Relaxed structures from a DFT study of Si on N's site next to Ti on Si's site in Si3N4 (P63/m)

They can include metastable forms, forms that only their symmetry keeps from distorting, and reference structures, such as a clean host or a free molecule. Many lattices were held, and may come from another functional. Learned potentials proposed many of the starting structures, and made any amorphous part.

A supercell with the defect (47 N, 36 Si and 1 Ti atoms, charge +3, net moment 2 μB), relaxed in r2SCAN:
84
Lattice="3.8027 -6.5865 -5.8122 3.8027 6.5865 -5.8122 7.6055 0 5.8122" pbc="T T T"
N 6.274 -1.913 -9.498
N 6.635 2.088 -9.479
N 10.033 -0.21 -9.431
N 8.646 -2.15 -7.97
Si 5.374 -1.509 -8
Si 10.068 -1.151 -7.967
N 8.979 1.949 -7.981
Si 7.408 2.66 -7.986
N 6.225 -1.967 -6.557
Si 5.2 1.153 -6.553
Si 7.815 -2.662 -6.529
N 10.066 -0.202 -6.515
Si 9.814 1.517 -6.528
N 6.575 2.194 -6.546
N 5.108 -4.739 -5.079
Si 3.6 -3.839 -5.083
N 11.341 -2.274 -5.07
N 3.808 -2.158 -5.1
N 8.63 -2.178 -5.079
Si 5.414 -1.493 -5.095
Si 10.02 -1.147 -5.074
Ti 14.695 -0.025 -5.084
N 5.213 0.22 -5.099
N 8.972 1.95 -5.085
Si 7.401 2.657 -5.088
N 7.62 4.367 -5.083
N 4.782 4.567 -5.085
Si 6.311 5.454 -5.085
Si 12.75 1.166 -3.669
Si 6.025 -5.075 -3.607
N 7.596 -4.386 -3.63
Si 7.813 -2.671 -3.628
N 6.225 -1.98 -3.646
N 10.049 -0.2 -3.631
Si 5.199 1.145 -3.638
Si 9.812 1.522 -3.643
N 3.83 2.225 -3.648
N 6.579 2.187 -3.635
N 11.399 2.214 -3.641
Si 4.089 3.918 -3.598
N 10.036 4.637 -3.611
Si 11.201 -3.941 -2.179
N 3.793 -2.208 -2.216
N 8.633 -2.182 -2.178
N 11.397 -2.217 -2.184
Si 5.39 -1.531 -2.192
Si 10.021 -1.15 -2.179
Si 2.439 -1.138 -2.202
N 5.167 0.19 -2.198
N 12.797 0.208 -2.204
N 8.993 1.99 -2.186
Si 7.391 2.655 -2.184
Si 9.189 5.074 -2.16
N 7.621 4.366 -2.133
Si 9.853 1.54 -0.774
Si 11.694 3.913 -0.756
Si 8.94 -5.425 -0.685
N 10.443 -4.512 -0.69
N 7.596 -4.375 -0.711
Si 7.809 -2.652 -0.727
N 6.226 -1.964 -0.73
N 2.41 -0.198 -0.738
N 9.97 -0.171 -0.719
Si 5.14 1.114 -0.735
Si 2.228 1.525 -0.732
N 6.578 2.091 -0.744
N 3.799 2.208 -0.723
N 11.431 2.219 -0.727
N 10.085 4.677 -0.661
N 8.641 -2.18 0.722
Si 5.402 -1.529 0.731
Si 10.018 -1.132 0.718
N 5.161 0.188 0.734
N 9.054 2.266 0.723
Si 7.226 2.615 0.729
Si 9.197 4.148 0.73
Si 7.81 -2.65 2.167
N 9.968 -0.163 2.153
Si 5.134 1.116 2.2
Si 9.861 1.547 2.211
N 6.578 2.085 2.207
N 8.64 -2.156 3.612
N 9.002 1.999 3.63
N 5.173 0.195 3.675

A supercell with the defect (47 N, 36 Si and 1 Ti atoms, charge +3, net moment 2 μB), relaxed in HSE06:
84
Lattice="3.8027 -6.5865 -5.8122 3.8027 6.5865 -5.8122 7.6055 0 5.8122" pbc="T T T"
N 6.276 -1.917 -9.499
N 6.636 2.082 -9.479
N 10.036 -0.209 -9.429
N 8.648 -2.149 -7.97
Si 5.375 -1.511 -8.003
Si 10.07 -1.15 -7.966
N 8.977 1.948 -7.982
Si 7.406 2.659 -7.987
N 6.227 -1.965 -6.559
Si 5.198 1.15 -6.558
Si 7.817 -2.662 -6.53
N 10.068 -0.2 -6.514
Si 9.812 1.519 -6.528
N 6.572 2.193 -6.547
N 5.11 -4.742 -5.08
Si 3.601 -3.844 -5.083
N 11.343 -2.276 -5.068
N 3.808 -2.162 -5.099
N 8.633 -2.179 -5.079
Si 5.414 -1.496 -5.097
Si 10.022 -1.147 -5.074
Ti 14.709 -0.045 -5.085
N 5.212 0.217 -5.103
N 8.969 1.949 -5.085
Si 7.397 2.656 -5.088
N 7.62 4.366 -5.081
N 4.784 4.568 -5.085
Si 6.314 5.456 -5.084
Si 12.744 1.175 -3.676
N 3.83 2.224 -3.652
Si 6.026 -5.073 -3.607
N 7.597 -4.386 -3.629
Si 7.815 -2.671 -3.628
N 6.226 -1.98 -3.646
N 10.052 -0.198 -3.631
Si 5.196 1.143 -3.641
Si 9.81 1.524 -3.643
N 6.576 2.186 -3.635
N 11.394 2.22 -3.645
Si 4.092 3.916 -3.599
N 10.035 4.641 -3.608
Si 11.2 -3.941 -2.178
N 3.792 -2.21 -2.216
N 8.634 -2.18 -2.177
N 11.398 -2.218 -2.183
Si 5.389 -1.532 -2.192
Si 2.442 -1.137 -2.202
Si 10.024 -1.149 -2.179
N 5.165 0.188 -2.199
N 12.796 0.208 -2.215
N 8.99 1.99 -2.186
Si 7.387 2.655 -2.183
Si 9.188 5.074 -2.155
N 7.621 4.366 -2.13
Si 9.853 1.541 -0.775
Si 11.696 3.911 -0.757
Si 8.936 -5.415 -0.678
N 10.445 -4.517 -0.69
N 7.592 -4.369 -0.71
Si 7.808 -2.648 -0.727
N 6.225 -1.961 -0.729
N 2.413 -0.198 -0.738
N 9.973 -0.171 -0.719
Si 5.138 1.113 -0.735
Si 2.229 1.526 -0.732
N 6.576 2.089 -0.744
N 3.799 2.209 -0.726
N 11.43 2.219 -0.731
N 10.086 4.675 -0.658
N 8.64 -2.176 0.722
Si 5.401 -1.529 0.733
Si 10.021 -1.132 0.719
N 5.157 0.187 0.736
N 9.053 2.265 0.723
Si 7.222 2.615 0.73
Si 9.199 4.139 0.73
Si 7.809 -2.645 2.167
N 9.97 -0.162 2.153
Si 5.133 1.114 2.205
Si 9.86 1.547 2.211
N 6.578 2.083 2.208
N 8.641 -2.154 3.612
N 9.002 1.999 3.63
N 5.172 0.196 3.686

A supercell with the defect (47 N, 36 Si and 1 Ti atoms, charge +3, net moment 2 μB), relaxed in PBEsol:
84
Lattice="3.8027 -6.5865 -5.8122 3.8027 6.5865 -5.8122 7.6055 0 5.8122" pbc="T T T"
N 6.289 -1.884 -9.501
N 6.626 2.057 -9.482
N 10.05 -0.195 -9.427
N 8.664 -2.139 -7.966
Si 5.378 -1.523 -7.994
Si 10.087 -1.136 -7.965
N 8.97 1.958 -7.979
Si 7.388 2.654 -7.99
N 6.235 -1.979 -6.554
Si 7.833 -2.663 -6.529
N 10.085 -0.185 -6.512
Si 5.178 1.147 -6.549
Si 9.813 1.534 -6.527
N 6.554 2.195 -6.545
N 5.089 -4.753 -5.08
Si 3.578 -3.846 -5.083
N 11.346 -2.262 -5.066
N 3.81 -2.164 -5.101
N 8.648 -2.176 -5.079
Si 5.42 -1.504 -5.095
Si 10.03 -1.131 -5.072
Ti 14.68 -0.017 -5.085
N 5.198 0.21 -5.096
N 8.963 1.958 -5.085
Si 7.384 2.657 -5.089
N 7.618 4.365 -5.084
N 4.783 4.603 -5.084
Si 6.325 5.476 -5.086
Si 12.738 1.122 -3.673
Si 6.016 -5.062 -3.607
N 7.594 -4.384 -3.635
Si 7.829 -2.673 -3.629
N 6.235 -1.99 -3.647
N 10.061 -0.185 -3.627
Si 5.181 1.139 -3.636
Si 9.81 1.539 -3.641
N 3.826 2.238 -3.65
N 6.56 2.189 -3.635
N 11.407 2.206 -3.643
Si 4.103 3.934 -3.599
N 10.049 4.619 -3.614
Si 11.181 -3.947 -2.176
N 3.792 -2.215 -2.223
N 8.651 -2.184 -2.178
N 11.397 -2.223 -2.18
Si 5.395 -1.548 -2.193
Si 2.453 -1.125 -2.205
Si 10.034 -1.139 -2.176
N 5.156 0.175 -2.199
N 12.777 0.193 -2.19
N 8.985 2.004 -2.186
Si 7.374 2.658 -2.183
Si 9.201 5.061 -2.165
N 7.627 4.364 -2.128
Si 9.843 1.555 -0.77
Si 11.708 3.926 -0.753
Si 8.929 -5.468 -0.68
N 10.435 -4.543 -0.686
N 7.604 -4.381 -0.71
Si 7.829 -2.661 -0.728
N 6.237 -1.979 -0.732
N 2.424 -0.184 -0.744
N 9.972 -0.159 -0.718
Si 5.13 1.101 -0.736
Si 2.22 1.538 -0.733
N 6.566 2.086 -0.745
N 3.799 2.21 -0.723
N 11.423 2.233 -0.722
N 10.102 4.708 -0.655
N 8.663 -2.188 0.721
Si 5.409 -1.548 0.73
Si 10.031 -1.123 0.718
N 5.154 0.171 0.73
N 9.044 2.277 0.722
Si 7.211 2.627 0.73
Si 9.207 4.159 0.73
Si 7.832 -2.661 2.166
N 9.973 -0.149 2.151
Si 5.121 1.103 2.194
Si 9.853 1.563 2.208
N 6.565 2.079 2.206
N 8.657 -2.153 3.609
N 8.995 2.015 3.628
N 5.162 0.179 3.662

A supercell with the defect (47 N, 36 Si and 1 Ti atoms, charge +3, net moment 2 μB), relaxed in RPBE:
84
Lattice="3.8027 -6.5865 -5.8122 3.8027 6.5865 -5.8122 7.6055 0 5.8122" pbc="T T T"
N 6.287 -1.891 -9.499
N 6.624 2.067 -9.481
N 10.043 -0.197 -9.429
N 8.659 -2.137 -7.967
Si 5.378 -1.521 -7.997
Si 10.083 -1.138 -7.966
N 8.968 1.953 -7.98
Si 7.39 2.655 -7.99
N 6.235 -1.972 -6.556
Si 5.184 1.144 -6.555
Si 7.83 -2.659 -6.529
N 10.082 -0.188 -6.514
Si 9.811 1.53 -6.528
N 6.558 2.191 -6.547
N 5.097 -4.739 -5.079
Si 3.581 -3.841 -5.083
N 11.345 -2.262 -5.066
N 3.809 -2.159 -5.101
N 8.643 -2.171 -5.079
Si 5.42 -1.502 -5.096
Si 10.028 -1.132 -5.073
Ti 14.691 -0.02 -5.085
N 5.205 0.212 -5.099
N 8.96 1.949 -5.085
Si 7.385 2.654 -5.09
N 7.621 4.363 -5.084
N 4.79 4.586 -5.084
Si 6.325 5.471 -5.086
Si 12.738 1.128 -3.684
Si 6.019 -5.062 -3.607
N 7.596 -4.383 -3.632
Si 7.827 -2.669 -3.628
N 6.235 -1.984 -3.647
N 10.059 -0.188 -3.628
Si 5.186 1.138 -3.638
Si 9.809 1.534 -3.642
N 3.827 2.233 -3.649
N 6.564 2.185 -3.635
N 11.403 2.208 -3.645
Si 4.102 3.928 -3.599
N 10.049 4.627 -3.612
Si 11.184 -3.947 -2.175
N 3.792 -2.213 -2.222
N 8.646 -2.18 -2.178
N 11.396 -2.222 -2.18
Si 5.394 -1.544 -2.192
Si 2.449 -1.127 -2.204
Si 10.031 -1.14 -2.176
N 5.16 0.178 -2.199
N 12.783 0.194 -2.201
N 8.984 1.997 -2.187
Si 7.377 2.654 -2.183
Si 9.199 5.063 -2.162
N 7.625 4.363 -2.13
Si 9.843 1.55 -0.772
Si 11.707 3.919 -0.754
Si 8.928 -5.462 -0.67
N 10.432 -4.533 -0.687
N 7.6 -4.379 -0.709
Si 7.825 -2.658 -0.728
N 6.237 -1.972 -0.732
N 2.417 -0.185 -0.742
N 9.964 -0.162 -0.718
Si 5.133 1.102 -0.734
Si 2.223 1.539 -0.732
N 6.574 2.079 -0.744
N 3.802 2.212 -0.722
N 11.424 2.226 -0.726
N 10.099 4.7 -0.657
N 8.656 -2.184 0.721
Si 5.41 -1.543 0.731
Si 10.025 -1.123 0.719
N 5.156 0.174 0.733
N 9.045 2.27 0.722
Si 7.215 2.622 0.731
Si 9.206 4.154 0.73
Si 7.828 -2.657 2.166
N 9.963 -0.151 2.151
Si 5.125 1.104 2.2
Si 9.852 1.559 2.209
N 6.573 2.072 2.207
N 8.652 -2.152 3.61
N 8.995 2.011 3.631
N 5.166 0.181 3.672
